Relaxed point defects in HfZr3C4 (Pm-3m)

Each is one defect in a periodic cell, named by the atoms that it adds and removes. Nearby atoms may have rearranged, and its site needn't be the most stable one. Unless it was free, the lattice is the bulk crystal's, which may come from another functional.

One C vacancy (C31Hf8Zr24), relaxed in r2SCAN:
63
Lattice="9.3877 0 0 0 9.3877 0 0 0 9.3877" pbc="T T T"
Hf 0.002 0.002 0.002
C 2.347 0.009 0.009
Hf 4.691 0.002 0.002
C 7.041 0 0
C 0.009 2.347 0.009
C 4.685 2.347 0.009
Hf 0.002 4.691 0.002
C 2.347 4.685 0.009
Hf 4.691 4.691 0.002
C 7.041 4.694 0
C 0 7.041 0
C 4.694 7.041 0
C 0.009 0.009 2.347
C 4.685 0.009 2.347
Zr 4.778 2.347 2.347
C 7.041 2.347 2.347
Zr 9.303 2.347 2.347
C 0.009 4.685 2.347
C 4.685 4.685 2.347
Zr 7.041 4.71 2.347
Zr 2.347 4.778 2.347
C 2.347 7.041 2.347
Zr 4.71 7.041 2.347
C 7.041 7.041 2.347
Zr 9.372 7.041 2.347
Zr 2.347 9.303 2.347
Zr 7.041 9.372 2.347
Hf 0.002 0.002 4.691
C 2.347 0.009 4.685
Hf 4.691 0.002 4.691
C 7.041 0 4.694
C 0.009 2.347 4.685
C 4.685 2.347 4.685
Zr 7.041 2.347 4.71
Hf 0.002 4.691 4.691
C 2.347 4.685 4.685
Hf 4.691 4.691 4.691
C 7.041 4.694 4.694
C 0 7.041 4.694
Zr 2.347 7.041 4.71
C 4.694 7.041 4.694
Zr 7.041 7.041 4.697
Zr 2.347 2.347 4.778
C 0 0 7.041
C 4.694 0 7.041
C 2.347 2.347 7.041
Zr 4.71 2.347 7.041
C 7.041 2.347 7.041
Zr 9.372 2.347 7.041
C 0 4.694 7.041
Zr 2.347 4.71 7.041
C 4.694 4.694 7.041
Zr 7.041 4.697 7.041
C 2.347 7.041 7.041
Zr 4.697 7.041 7.041
C 7.041 7.041 7.041
Zr 9.384 7.041 7.041
Zr 2.347 9.372 7.041
Zr 7.041 9.384 7.041
Zr 2.347 2.347 9.303
Zr 7.041 2.347 9.372
Zr 2.347 7.041 9.372
Zr 7.041 7.041 9.384
